Relaxed structures: amorphous Fe63P18Si14B5

A learned potential made each cell by melting and quenching, and DFT then relaxed it at 0 K.

A cell of the glass, with its volume free (B5Fe62P17Si14), relaxed in r2SCAN:
98
Lattice="10.4214 0 0 0 10.4214 0 0 0 10.4214" pbc="T T T"
Si 2.572 7.264 0.196
Fe 5.872 2.003 0.321
Fe 8.619 2.605 0.343
Fe 4.054 5.339 0.412
Si 8.293 7.548 0.383
P 1.913 0.863 0.558
Fe 8.852 5.259 0.62
Fe 0.233 7.361 0.768
B 0.052 3.866 0.897
P 9.353 0.336 1.353
Fe 7.189 0.427 1.496
Fe 0.32 1.967 1.528
Fe 2.28 3.629 1.488
Fe 6.315 8.53 1.499
Fe 3.785 1.599 1.604
P 4.854 3.609 1.561
Fe 6.536 6.028 1.585
Fe 3.028 9.307 1.567
Si 4.423 7.203 1.772
B 9.314 3.747 2.186
Si 5.046 10.267 2.236
Fe 7.149 3.724 2.281
Fe 0.074 5.467 2.508
Fe 2.143 7.247 2.645
B 8.379 5.402 2.671
Si 2.02 1.403 3.002
Fe 8.613 1.915 3.002
P 10.328 7.68 2.965
Fe 5.765 1.946 3.063
Fe 4.284 5.193 3.06
Fe 8.724 9.298 3.112
Si 7.098 7.689 3.401
P 2.141 5.026 3.492
Fe 0.751 3.236 3.583
Fe 10.391 0.428 3.668
Si 1.981 9.468 3.793
Fe 4.24 8.427 3.867
Fe 6.711 5.554 4.087
Fe 6.385 9.844 4.088
Fe 3.858 0.506 4.185
Fe 8.917 4.153 4.223
Fe 3.376 2.951 4.383
Fe 8.936 6.689 4.49
P 6.869 3.411 4.65
P 4.704 6.332 4.871
Si 8.067 0.627 4.99
Si 9.894 2.145 5.135
Fe 0.688 5.671 5.092
Fe 0.381 8.355 5.068
Fe 5.837 1.586 5.421
Fe 1.699 1.209 5.518
Fe 6.214 7.802 5.536
P 1.428 3.564 5.731
Fe 8.591 8.961 5.765
P 4.8 9.629 5.845
Fe 3.076 5.142 5.852
Fe 2.491 9.457 6.206
Fe 7.667 5.251 6.292
Si 4.713 3.474 6.39
Si 9.705 4.376 6.422
Fe 8.093 2.576 6.5
P 1.715 7.084 6.519
Fe 3.905 7.586 6.535
Fe 4.036 1.114 6.909
Fe 5.444 5.647 6.993
P 7.609 7.371 7.065
Fe 6.603 10.307 7.066
Fe 9.786 6.726 7.184
Fe 0.154 2.268 7.328
Si 8.925 0.469 7.364
Fe 0.302 9.295 7.376
Fe 2.632 3.011 7.463
Fe 1.129 4.931 7.856
Si 1.818 0.75 7.961
Si 6.961 3.906 8.03
Fe 5.746 7.904 8.329
Fe 3.314 6.055 8.452
Fe 8.378 8.854 8.484
P 5.499 1.347 8.626
P 3.572 8.466 8.576
B 9.027 2.183 8.691
Fe 4.836 3.549 8.712
Fe 9.261 4.212 8.753
Fe 1.159 7.347 8.754
Fe 7.739 6.165 8.91
P 5.502 5.862 9.307
B 9.938 6.124 9.292
Fe 7.617 0.764 9.413
P 2.8 3.991 9.544
Fe 10.145 0.623 9.573
Fe 3.372 1.685 9.556
Fe 0.879 2.741 9.61
P 10.221 8.865 9.691
Fe 2.016 9.531 9.689
P 6.783 9.164 9.904
Fe 4.704 10.063 10.136
Fe 6.706 4.233 10.331
Fe 1.1 5.29 10.347

A cell of the glass, with its volume free (B5Fe64P19Si14), relaxed in r2SCAN:
102
Lattice="10.5762 0 0 0 10.5762 0 0 0 10.5762" pbc="T T T"
Fe 10.284 1.844 0.245
P 4.974 3.403 0.341
Fe 10.107 6.092 0.313
Fe 1.879 5.607 0.395
P 8.854 10.305 0.509
Fe 2.263 9.518 0.744
Si 7.67 5.6 0.872
Fe 8.82 8.067 0.99
P 5.435 0.171 1.173
P 3.995 6.526 1.229
Fe 4.534 8.706 1.189
Si 1.586 1.162 1.28
Fe 9.107 3.84 1.531
Fe 5.456 4.946 1.791
Fe 6.571 7.464 1.801
Fe 3.112 3.104 2.021
Fe 0.584 7.977 2.098
Fe 7.288 9.844 2.172
Fe 10.265 10.406 2.164
Fe 3.49 0.366 2.344
Fe 5.376 2.104 2.278
P 7.061 3.482 2.282
P 0.533 5.598 2.321
P 10.234 2.122 2.505
Fe 2.768 5.375 2.695
B 1.621 10.049 2.822
Fe 8.927 6.297 2.933
Fe 8.051 1.497 2.978
Fe 2.844 8.329 2.968
Si 9.115 8.741 3.276
Fe 4.698 6.862 3.406
Fe 1.571 1.722 3.542
Fe 5.137 9.429 3.452
P 6.677 5.744 3.625
Fe 4.749 4.077 3.939
Si 3.809 1.874 4.23
Fe 7.957 3.814 4.191
Si 10.089 4.702 4.248
Fe 1.27 6.451 4.413
Fe 7.21 7.849 4.405
Fe 0.706 8.866 4.378
P 7.116 10.205 4.441
Fe 10.328 0.591 4.49
Fe 1.908 3.921 4.49
B 3.333 5.565 4.651
Fe 2.804 10.198 4.707
Fe 6.145 2.007 4.781
Si 9.616 7.183 5.061
P 8.467 1.871 5.183
Si 3.27 7.751 5.27
Fe 7.958 5.625 5.587
Fe 5.149 5.908 5.583
Fe 9.074 9.468 5.643
Si 5.048 10.521 5.639
Fe 10.184 3.107 5.86
Fe 1.939 1.688 6.02
Fe 3.759 3.549 6.108
Si 6.113 3.647 6.359
Si 0.941 10.091 6.406
Fe 10.541 5.495 6.527
P 6.42 7.459 6.5
Fe 7.118 0.727 6.625
Fe 2.615 5.818 6.588
Fe 0.491 7.821 6.828
Fe 9.623 0.917 6.922
P 1.472 3.809 6.871
Fe 3.4 9.639 7.024
Fe 8.512 7.582 7.108
P 8.722 4.275 7.25
B 4.661 5.022 7.372
Fe 4.826 1.416 7.58
Fe 5.804 9.312 7.698
Fe 6.771 5.445 7.763
Fe 4.629 7.065 7.787
P 2.552 7.719 7.785
P 8.069 9.656 7.815
Fe 7.29 2.715 8.273
Fe 2.682 2.746 8.392
Fe 10.183 2.793 8.449
B 6.503 0.493 8.63
P 2.801 0.57 8.587
Si 9.906 6.531 8.581
Fe 4.973 3.508 8.694
Fe 1.465 9.375 8.746
Fe 1.026 4.783 8.868
Si 3.272 5.274 8.91
P 0.169 0.576 9.013
Fe 8.539 0.74 9.198
Fe 9.604 8.795 9.289
Fe 8.632 4.701 9.468
Fe 7.684 7.056 9.538
Fe 4.597 10.206 9.582
Si 5.469 7.946 9.728
Fe 5.498 5.615 9.883
Fe 3.141 7.464 9.963
Fe 6.909 9.599 10.246
Fe 6.251 1.656 10.263
B 10.303 3.886 10.349
P 8.25 2.692 10.363
P 0.898 7.929 10.401
Fe 3.589 1.666 10.494
Si 1.692 3.169 10.482

A cell of the glass, with its volume free (B5Fe62P17Si14), relaxed in r2SCAN:
98
Lattice="10.4052 0 0 0 10.4052 0 0 0 10.4052" pbc="T T T"
Si 5.406 7.953 0.107
B 6.27 2.064 0.257
Fe 9.833 9.238 0.35
Fe 4.999 0.45 0.42
Fe 3.489 6.468 0.527
Fe 7.597 7.464 0.558
B 7.948 2.249 0.719
P 2.898 1.851 0.794
Fe 1.116 5.68 0.883
Si 0.272 3.321 1.167
P 4.689 4.754 1.242
Fe 6.787 3.892 1.32
Fe 9.542 1.052 1.393
P 9.84 7.339 1.384
Fe 1.557 8.183 1.434
Fe 9.12 5.265 1.704
Fe 2.755 3.879 1.838
Si 7.999 9.564 1.84
Fe 4.89 2.43 1.993
P 0.985 10.328 1.95
Fe 3.187 10.375 1.983
P 3.675 8.109 2.137
Fe 5.739 9.167 2.126
Fe 6.996 1.217 2.231
Fe 5.476 6.592 2.248
Fe 8.765 3.038 2.672
B 5.022 0.525 2.759
Fe 7.937 7.384 2.99
Fe 9.906 9.12 3.011
Fe 0.661 4.422 3.121
Si 7.192 5.187 3.304
Fe 2.856 6.209 3.263
B 6.705 3.099 3.361
Fe 0.292 6.725 3.361
Fe 4.86 4.26 3.541
Fe 2.062 8.875 3.749
Si 9.26 0.889 3.757
Fe 3.325 1.708 3.771
P 5.99 8.098 4.023
P 2.639 3.948 4.145
Fe 5.696 1.631 4.305
Fe 4.323 9.831 4.424
Fe 7.437 9.804 4.353
P 9.904 3.373 4.643
Fe 5.128 6.268 4.78
P 9.046 7.944 4.827
Fe 8.99 5.441 4.894
Fe 7.839 2.298 5.075
Si 2.022 0.333 5.227
Fe 10.28 9.723 5.299
Fe 1.05 5.281 5.391
Si 3.337 7.613 5.435
Si 0.971 7.708 5.436
Fe 6.51 4.286 5.499
Si 4.556 2.866 5.749
Fe 7.223 7.011 5.74
Fe 10.246 1.619 5.863
Fe 2.156 2.622 5.912
Fe 3.621 5.026 6.13
Si 6.305 0.634 6.253
Fe 5.353 8.664 6.367
Fe 3.992 0.685 6.687
Fe 7.778 9.348 6.77
Fe 9.343 3.688 6.894
B 7.271 3.154 7.102
P 5.61 6.153 7.1
Fe 9.407 7.627 7.059
Fe 1.974 6.828 7.236
P 9.746 10.329 7.335
Fe 1.409 0.458 7.422
Fe 8.078 1.367 7.597
Fe 1.608 4.388 7.6
P 10.245 5.707 7.601
Fe 7.805 5.376 7.684
Si 2.752 9.044 7.703
Fe 5.502 4.041 7.775
P 0.705 2.469 7.855
Si 3.463 2.895 7.898
Fe 5.653 1.628 8.451
Fe 4.151 7.317 8.495
Fe 6.734 7.733 8.472
Si 5.118 9.664 8.593
P 8.686 8.709 8.97
P 2.51 5.761 9.111
Fe 3.228 0.875 9.175
Fe 7.364 3.218 9.222
Fe 10.025 4.193 9.348
Fe 9.492 6.663 9.548
Fe 1.342 7.624 9.536
Si 1.257 9.921 9.495
P 9.057 1.738 9.565
Fe 5.793 5.671 9.71
Fe 2.12 3.637 9.827
Fe 0.755 1.705 9.937
Fe 7.295 0.078 10.026
Fe 4.583 3.149 10.038
P 7.936 5.181 10.175
Fe 3.367 9.022 10.232

A cell of the glass, with its volume free (B5Fe64P19Si14), relaxed in r2SCAN:
102
Lattice="10.5709 0 0 0 10.5709 0 0 0 10.5709" pbc="T T T"
Fe 2.557 4.542 0.646
B 5.208 8.073 0.571
Fe 0.166 4.189 0.711
Fe 8.942 2.531 0.754
Fe 7.308 6.94 0.894
P 1.853 10.275 0.932
Fe 10.148 10.464 0.928
Fe 7.294 0.631 0.967
Fe 5.878 2.667 1.138
Si 5.007 4.967 1.262
Fe 3.542 1.089 1.388
Si 3.129 6.848 1.35
Fe 1.178 8.158 1.357
Fe 9.74 6.454 1.832
Fe 6.438 9.115 1.868
Fe 3.807 9.217 1.992
B 5.329 0.232 2.119
Fe 0.998 1.841 2.061
Fe 8.362 4.419 2.165
B 10.096 3.247 2.428
P 8.464 10.036 2.412
P 2.983 2.952 2.573
Fe 5.281 7.013 2.569
Fe 9.03 1.575 2.924
Fe 3.354 5.231 2.892
Si 10.402 8.934 2.919
P 7.078 2.644 3.023
P 1.23 6.451 3.009
Fe 1.116 4.235 3.1
P 7.498 6.308 3.14
Fe 4.883 1.851 3.288
Fe 5.969 4.658 3.469
Fe 8.044 8.359 3.739
Fe 6.914 0.424 3.902
Fe 2.909 7.747 3.902
Fe 5.229 9.241 3.981
P 0.169 0.858 4.076
Fe 9.438 6.323 4.304
P 9.818 4.063 4.444
Fe 2.392 1.443 4.452
P 4.535 6.132 4.571
B 9.758 8.406 4.796
Fe 3.826 3.562 4.901
Fe 0.941 9.566 4.859
P 3.163 9.749 4.918
Fe 6.279 2.78 5.132
Fe 8.765 2.124 5.203
Fe 2.399 5.593 5.226
Si 0.755 7.202 5.286
Si 1.37 3.494 5.387
Fe 4.657 0.893 5.483
P 6.886 9.174 5.505
Fe 8.008 4.911 5.734
Fe 8.975 10.132 5.678
Fe 5.666 4.949 6.069
Fe 0.55 1.34 6.201
Fe 0.002 5.189 6.41
Fe 6.826 0.806 6.537
Fe 8.692 7.663 6.454
Fe 4.815 9.013 6.504
Fe 2.219 8.151 6.75
P 3.232 2.081 6.774
Fe 4.134 6.661 6.844
Fe 2.442 0.022 6.969
P 7.583 2.959 7.036
Si 0.171 9.249 6.993
Si 6.494 6.908 7.155
Fe 5.315 2.868 7.441
P 0.081 3.141 7.4
Fe 3.294 4.219 7.421
P 1.867 6.018 7.356
Fe 9.027 1.273 7.607
P 8.965 5.683 7.795
Fe 7.144 9.381 7.782
B 5.049 5.06 7.994
Fe 4.875 0.435 8.055
Fe 7.101 4.665 8.312
Fe 0.037 7.162 8.325
P 3.467 9.103 8.35
Si 0.624 0.648 8.477
Fe 9.358 9.527 8.823
Fe 0.942 4.603 8.889
Fe 7.887 7.303 8.97
Fe 5.36 8.256 8.998
Fe 9.154 3.27 9.088
Fe 6.864 1.858 9.165
Fe 3.377 6.152 9.258
Fe 1.214 9.009 9.331
P 2.764 3.316 9.353
Fe 2.739 0.473 9.528
Fe 4.905 4.106 9.746
Si 5.908 6.187 9.741
P 8.92 0.899 9.833
Si 4.561 1.877 9.901
Fe 9.166 5.597 10.117
Si 7.305 9.171 10.216
Fe 1.082 2.133 10.292
Fe 3.302 8.454 10.39
Si 7.294 4.098 10.517
Si 1.012 6.364 10.483
Si 9.717 8.003 10.526
Fe 5.189 10.271 10.54
